Relaxed crystal structures

BaSbP (P21/m), relaxed in r2SCAN+rVV10:
{"group": "P2_1/m", "cell": {"a": 4.502, "b": 4.17, "c": 9.958, "beta": 101.77}, "sites": [["Ba", "2e", 0.0894, 0.25, 0.1959], ["Sb", "2e", 0.7136, 0.25, 0.4899], ["P", "2e", 0.4767, 0.25, 0.9457]]}

BaAlGe (P-6m2), relaxed in r2SCAN+rVV10:
{"group": "P-6m2", "cell": {"a": 4.341, "c": 5.169}, "sites": [["Ba", "1a", 0, 0, 0], ["Al", "1d", "1/3", "2/3", 0.5], ["Ge", "1f", "2/3", "1/3", 0.5]]}

BaAlSi (P-6m2), relaxed in r2SCAN+rVV10:
{"group": "P-6m2", "cell": {"a": 4.299, "c": 5.173}, "sites": [["Ba", "1a", 0, 0, 0], ["Al", "1d", "1/3", "2/3", 0.5], ["Si", "1f", "2/3", "1/3", 0.5]]}

BaAlSn (P-6m2), relaxed in r2SCAN+rVV10:
{"group": "P-6m2", "cell": {"a": 4.632, "c": 5.178}, "sites": [["Ba", "1a", 0, 0, 0], ["Al", "1d", "1/3", "2/3", 0.5], ["Sn", "1f", "2/3", "1/3", 0.5]]}

BaAgSi (P-6m2), relaxed in r2SCAN+rVV10:
{"group": "P-6m2", "cell": {"a": 4.392, "c": 4.957}, "sites": [["Ba", "1a", 0, 0, 0], ["Ag", "1d", "1/3", "2/3", 0.5], ["Si", "1f", "2/3", "1/3", 0.5]]}

BaRhP (P213), relaxed in r2SCAN+rVV10:
{"group": "P2_13", "cell": {"a": 6.472}, "sites": [["Ba", "4a", 0.1312, 0.1312, 0.1312], ["Rh", "4a", 0.403, 0.403, 0.403], ["P", "4a", 0.8451, 0.8451, 0.8451]]}

BaRuP (P213), relaxed in r2SCAN+rVV10:
{"group": "P2_13", "cell": {"a": 6.487}, "sites": [["Ba", "4a", 0.1359, 0.1359, 0.1359], ["Ru", "4a", 0.402, 0.402, 0.402], ["P", "4a", 0.8482, 0.8482, 0.8482]]}

BaRuP (P4/nmm), relaxed in r2SCAN+rVV10:
{"group": "P4/nmm", "origin": 2, "cell": {"a": 4.042, "c": 9.889}, "sites": [["Ba", "2c", 0.25, 0.25, 0.7129], ["Ru", "2a", 0.75, 0.25, 0], ["P", "2c", 0.25, 0.25, 0.1167]]}

BaRhB (P4/nmm), relaxed in r2SCAN+rVV10:
{"group": "P4/nmm", "origin": 2, "cell": {"a": 3.902, "c": 9.723}, "sites": [["Ba", "2c", 0.25, 0.25, 0.7188], ["Rh", "2a", 0.75, 0.25, 0], ["B", "2c", 0.25, 0.25, 0.0848]]}

BaTcP (P4/nmm), relaxed in PBEsol:
{"group": "P4/nmm", "origin": 2, "cell": {"a": 4.008, "c": 9.968}, "sites": [["Ba", "2c", 0.25, 0.25, 0.7113], ["Tc", "2a", 0.75, 0.25, 0], ["P", "2c", 0.25, 0.25, 0.1266]]}

BaTcP (P4/nmm), relaxed in r2SCAN:
{"group": "P4/nmm", "origin": 2, "cell": {"a": 4.065, "c": 10.075}, "sites": [["Ba", "2c", 0.25, 0.25, 0.7128], ["Tc", "2a", 0.75, 0.25, 0], ["P", "2c", 0.25, 0.25, 0.1216]]}
